Relaxed structures: F-43m TbNiSb(100) on Fm-3m MnO(100)

2 cells of TbNiSb(100) on 2 of MnO(100), with [001] along [01-1]; the film is strained by −0.5% and −2.5% in the plane and +0.9% along its normal. The learned potential PET-MAD placed the film on the substrate, for up to three pairs of terminations. DFT then relaxed up to 6 Å on each side of the interface, with the rest of the substrate held and the rest of the film rigid, and the same atoms of each slab alone.

The interface (36 Mn, 14 Ni, 36 O, 14 Sb and 14 Tb atoms), relaxed in r2SCAN+rVV10:
114
Lattice="0 6.158 0 -6.2823 0 0 0 0 56" pbc="T T F"
O -4.712 1.037 7.36
O -1.571 1.037 7.36
Mn -3.141 2.577 7.36
Mn 0 2.577 7.36
O -4.712 4.116 7.36
O -1.571 4.116 7.36
Mn -3.141 5.656 7.36
Mn 0 5.656 7.36
Mn -4.712 1.1 9.559
Mn -1.571 1.1 9.559
O -3.141 2.639 9.559
O 0 2.639 9.559
Mn -4.712 4.179 9.559
Mn -1.571 4.179 9.559
O -3.141 5.718 9.559
O 0 5.718 9.559
O -4.712 1.163 11.757
O -1.571 1.163 11.757
Mn -3.141 2.702 11.757
Mn 0 2.702 11.757
O -4.712 4.242 11.757
O -1.571 4.242 11.757
Mn -3.141 5.781 11.757
Mn 0 5.781 11.757
Mn -4.712 1.226 13.955
Mn -1.571 1.226 13.955
O -3.141 2.765 13.955
O 0 2.765 13.955
Mn -4.712 4.304 13.955
Mn -1.571 4.304 13.955
O -3.141 5.844 13.955
O 0 5.844 13.955
O -4.712 1.288 16.154
O -1.571 1.288 16.154
Mn -3.141 2.828 16.154
Mn 0 2.828 16.154
O -4.712 4.367 16.154
O -1.571 4.367 16.154
Mn -3.141 5.907 16.154
Mn 0 5.907 16.154
Mn -4.712 1.351 18.352
Mn -1.571 1.351 18.352
O -3.141 2.891 18.352
O 0 2.891 18.352
Mn -4.712 4.43 18.352
Mn -1.571 4.43 18.352
O -3.141 5.97 18.352
O 0 5.97 18.352
O -4.712 1.413 20.562
O -1.567 1.413 20.56
Mn -0.001 2.949 20.553
Mn -3.137 2.952 20.576
O -4.707 4.491 20.556
O -1.57 4.491 20.561
Mn -6.281 6.034 20.575
Mn -3.139 6.03 20.553
Mn -4.717 4.557 22.742
Mn -4.701 1.478 22.782
Mn -1.576 1.475 22.766
O -6.275 3.019 22.778
O -3.14 3.012 22.761
Mn -1.557 4.556 22.786
O -6.276 6.086 22.757
O -3.14 6.092 22.776
Mn -3.127 0.019 24.878
O -4.72 1.527 24.923
O -1.57 1.515 24.93
Mn -0.006 3.071 24.882
O -4.696 4.613 24.895
O -1.559 4.597 24.929
Mn -0.022 0.036 25.153
Mn -3.096 3.042 25.151
Ni -4.664 4.584 26.789
Tb -3.013 0.03 28.27
Tb -0.006 2.979 28.274
Sb -3.123 3.083 28.287
Sb -6.184 6.085 28.292
Ni -4.649 1.502 29.887
Ni -1.51 4.581 29.885
Sb -6.228 3.031 31.454
Tb -3.085 3.048 31.47
Tb -6.213 6.111 31.471
Sb -3.071 6.128 31.453
Ni -1.508 1.5 33.045
Ni -4.649 4.579 33.045
Tb -6.22 3.04 34.638
Sb -3.079 3.04 34.638
Sb -6.22 6.119 34.638
Tb -3.079 6.119 34.638
Ni -4.649 1.5 36.231
Ni -1.508 4.579 36.231
Sb -6.22 3.04 37.825
Tb -3.079 3.04 37.825
Tb -6.22 6.119 37.825
Sb -3.079 6.119 37.825
Ni -1.508 1.5 39.418
Ni -4.649 4.579 39.418
Tb -6.22 3.04 41.011
Sb -3.079 3.04 41.011
Sb -6.22 6.119 41.011
Tb -3.079 6.119 41.011
Ni -4.649 1.5 42.605
Ni -1.508 4.579 42.605
Sb -6.227 3.047 44.179
Tb -3.084 3.037 44.177
Tb -6.217 6.125 44.177
Sb -3.075 6.114 44.18
Ni -1.508 1.502 45.75
Ni -4.65 4.579 45.751
Tb -0.001 3.098 47.343
Tb -3.021 6.066 47.342
Sb -3.091 3.032 47.372
Sb -6.216 6.13 47.369
Ni -4.65 1.497 48.571

The strained slab of F-43m TbNiSb(100) alone (14 Ni, 14 Sb and 14 Tb atoms), relaxed in r2SCAN+rVV10:
42
Lattice="0 6.158 0 -6.2823 0 0 0 0 34.56" pbc="T T F"
Ni -4.642 4.57 6.568
Sb -3.074 3.037 7.728
Sb -6.208 6.105 7.728
Tb -3.006 0.011 7.755
Tb -6.275 2.974 7.755
Ni -4.641 1.492 9.357
Ni -1.501 4.571 9.358
Sb -6.219 3.023 10.914
Tb -3.079 3.039 10.919
Tb -6.205 6.102 10.919
Sb -3.065 6.118 10.914
Ni -1.502 1.491 12.498
Ni -4.643 4.57 12.498
Tb -6.213 3.03 14.092
Sb -3.072 3.03 14.092
Sb -6.213 6.109 14.092
Tb -3.072 6.109 14.092
Ni -4.643 1.491 15.685
Ni -1.502 4.57 15.685
Sb -6.213 3.03 17.278
Tb -3.072 3.03 17.278
Tb -6.213 6.109 17.278
Sb -3.072 6.109 17.278
Ni -1.502 1.491 18.872
Ni -4.643 4.57 18.872
Tb -6.213 3.03 20.465
Sb -3.072 3.03 20.465
Sb -6.213 6.109 20.465
Tb -3.072 6.109 20.465
Ni -4.643 1.491 22.058
Ni -1.502 4.57 22.058
Sb -6.22 3.038 23.633
Tb -3.078 3.027 23.631
Tb -6.211 6.115 23.631
Sb -3.069 6.105 23.633
Ni -1.502 1.492 25.204
Ni -4.644 4.57 25.205
Sb -3.085 3.023 26.826
Tb -6.277 3.089 26.797
Sb -6.21 6.12 26.822
Tb -3.015 6.057 26.796
Ni -4.643 1.488 28.025
